Relaxed crystal structures

MgCdSn2P4 (I-4), relaxed in HSEsol:
{"group": "I-4", "cell": {"a": 5.869, "c": 11.426}, "sites": [["Mg", "2a", 0, 0, 0], ["Cd", "2c", 0, 0.5, 0.25], ["Sn", "2b", 0, 0, 0.5], ["Sn", "2d", 0, 0.5, 0.75], ["P", "8g", 0.2437, 0.2522, 0.6239]]}

Tl2CdSnTe4 (I-42m), relaxed in HSEsol:
{"group": "I-42m", "cell": {"a": 8.43, "c": 7.164}, "sites": [["Tl", "4c", 0, 0.5, 0], ["Cd", "2a", 0, 0, 0], ["Sn", "2b", 0, 0, 0.5], ["Te", "8i", 0.1805, 0.1805, 0.2598]]}

K2Cd3SnP4 (Cm), relaxed in HSEsol:
{"group": "Cm", "cell": {"a": 17.607, "b": 4.263, "c": 7.416, "beta": 114.88}, "sites": [["K", "2a", 0, 0, 0], ["K", "2a", 0.4967, 0, 0.5064], ["Cd", "2a", 0.1689, 0, 0.8266], ["Cd", "2a", 0.2982, 0, 0.6243], ["Cd", "2a", 0.6691, 0, 0.3545], ["Sn", "2a", 0.8085, 0, 0.1601], ["P", "2a", 0.1273, 0, 0.463], ["P", "2a", 0.3571, 0, 0.0309], ["P", "2a", 0.6504, 0, 0.9914], ["P", "2a", 0.8596, 0, 0.5314]]}

CdSnSbP (Cc), relaxed in HSEsol:
{"group": "Cc", "cell": {"a": 8.74, "b": 8.758, "c": 7.376, "beta": 125.24}, "sites": [["Cd", "4a", 0, 0.1476, 0], ["Sn", "4a", 0.0346, 0.3881, 0.5008], ["Sb", "4a", 0.1454, 0.1218, 0.7497], ["P", "4a", 0.1439, 0.3805, 0.2507]]}

Rb2Cd3SnP4 (Cm), relaxed in HSEsol:
{"group": "Cm", "cell": {"a": 18.177, "b": 4.274, "c": 7.445, "beta": 114.2}, "sites": [["Rb", "2a", 0, 0, 0], ["Rb", "2a", 0.4976, 0, 0.4853], ["Cd", "2a", 0.173, 0, 0.515], ["Cd", "2a", 0.2972, 0, 0.9712], ["Cd", "2a", 0.6729, 0, 0.9872], ["Sn", "2a", 0.8071, 0, 0.4546], ["P", "2a", 0.1328, 0, 0.7965], ["P", "2a", 0.3537, 0, 0.6787], ["P", "2a", 0.6549, 0, 0.3136], ["P", "2a", 0.8557, 0, 0.1834]]}

Rb2CdSnS4 (I-42m), relaxed in HSEsol:
{"group": "I-42m", "cell": {"a": 7.957, "c": 6.761}, "sites": [["Rb", "4c", 0, 0.5, 0], ["Cd", "2a", 0, 0, 0], ["Sn", "2b", 0, 0, 0.5], ["S", "8i", 0.1616, 0.1616, 0.2685]]}

Cu2CdSnSeS3 (Cm), relaxed in HSEsol:
{"group": "Cm", "cell": {"a": 7.94, "b": 7.924, "c": 6.735, "beta": 125.81}, "sites": [["Cu", "4b", 0, 0.2362, 0], ["Cd", "2a", 0.4938, 0, 0.4792], ["Sn", "2a", 0.9883, 0, 0.4859], ["Se", "2a", 0.3782, 0, 0.7709], ["S", "2a", 0.8849, 0, 0.7583], ["S", "4b", 0.355, 0.2603, 0.2127]]}

Na2CdSnS4 (I-4), relaxed in HSEsol:
{"group": "I-4", "cell": {"a": 6.395, "c": 10.23}, "sites": [["Na", "2a", 0, 0, 0], ["Na", "2c", 0, 0.5, 0.25], ["Cd", "2b", 0, 0, 0.5], ["Sn", "2d", 0, 0.5, 0.75], ["S", "8g", 0.2096, 0.2645, 0.626]]}

CdSnP2 (I-42d), relaxed in HSEsol:
{"group": "I-42d", "cell": {"a": 5.874, "c": 11.49}, "sites": [["Cd", "4a", 0, 0, 0], ["Sn", "4b", 0, 0, 0.5], ["P", "8d", 0.2573, 0.25, 0.125]]}

Cd2SnGeP4 (I-4), relaxed in HSEsol:
{"group": "I-4", "cell": {"a": 5.785, "c": 11.135}, "sites": [["Cd", "2a", 0, 0, 0], ["Cd", "2c", 0, 0.5, 0.25], ["Sn", "2b", 0, 0, 0.5], ["Ge", "2d", 0, 0.5, 0.75], ["P", "8g", 0.2299, 0.2644, 0.6308]]}
